Relaxed crystal structures

Mg2NiO4 (Cmmm), relaxed in r2SCAN:
{"group": "Cmmm", "cell": {"a": 8.22, "b": 5.902, "c": 2.868}, "sites": [["Ni", "2a", 0, 0, 0], ["Mg", "4f", 0.25, 0.25, 0.5], ["O", "4g", 0.2287, 0, 0], ["O", "4j", 0, 0.2078, 0.5]]}

Mg2TiO4 (Cmmm), relaxed in r2SCAN:
{"group": "Cmmm", "cell": {"a": 8.486, "b": 5.952, "c": 2.96}, "sites": [["Ti", "2a", 0, 0, 0], ["Mg", "4f", 0.25, 0.25, 0.5], ["O", "4g", 0.2295, 0, 0], ["O", "4j", 0, 0.2163, 0.5]]}

CaCo2O4 (Pmmn), relaxed in PBEsol:
{"group": "Pmmn", "origin": 2, "cell": {"a": 5.656, "b": 10.622, "c": 4.905}, "sites": [["Ca", "2a", 0.25, 0.25, 0.1422], ["Ca", "2b", 0.25, 0.75, 0.4648], ["Co", "4c", 0, 0, 0], ["Co", "4e", 0.25, 0.0047, 0.5017], ["O", "4e", 0.25, 0.0928, 0.8346], ["O", "4e", 0.25, 0.5876, 0.1695], ["O", "8g", 0.0029, 0.595, 0.6659]]}

CaNb2O4 (Pbcm), relaxed in PBEsol:
{"group": "Pbcm", "cell": {"a": 5.819, "b": 5.067, "c": 11.745}, "sites": [["Ca", "4c", 0.1837, 0.25, 0], ["Nb", "4d", 0.1271, 0.5988, 0.25], ["Nb", "4d", 0.6249, 0.5948, 0.25], ["O", "8e", 0.1184, 0.9307, 0.1368], ["O", "8e", 0.6224, 0.9295, 0.1422]]}

MgNb2O4 (Pbcm), relaxed in PBEsol:
{"group": "Pbcm", "cell": {"a": 5.777, "b": 5.018, "c": 10.672}, "sites": [["Mg", "4c", 0.1585, 0.25, 0], ["Nb", "4d", 0.128, 0.5895, 0.25], ["Nb", "4d", 0.623, 0.5799, 0.25], ["O", "8e", 0.1146, 0.9268, 0.1229], ["O", "8e", 0.6297, 0.9106, 0.1307]]}

MgNb2O4 (Pnnm), relaxed in PBEsol:
{"group": "Pnnm", "cell": {"a": 5.011, "b": 10.589, "c": 2.914}, "sites": [["Mg", "2a", 0, 0, 0], ["Nb", "4g", 0.3535, 0.2429, 0], ["O", "4g", 0.7015, 0.1331, 0], ["O", "4g", 0.6672, 0.3793, 0]]}

CaCo2O4 (P21/m), relaxed in r2SCAN:
{"group": "P2_1/m", "cell": {"a": 5.654, "b": 10.755, "c": 4.897, "beta": 90.1}, "sites": [["Ca", "2e", 0.1224, 0.25, 0.8943], ["Ca", "2e", 0.6266, 0.25, 0.2796], ["Co", "4f", 0.1255, 0.0013, 0.253], ["Co", "4f", 0.6242, 0.9964, 0.251], ["O", "4f", 0.1235, 0.0928, 0.5835], ["O", "4f", 0.6265, 0.0902, 0.5818], ["O", "4f", 0.8732, 0.0942, 0.0822], ["O", "4f", 0.3761, 0.0965, 0.0855]]}
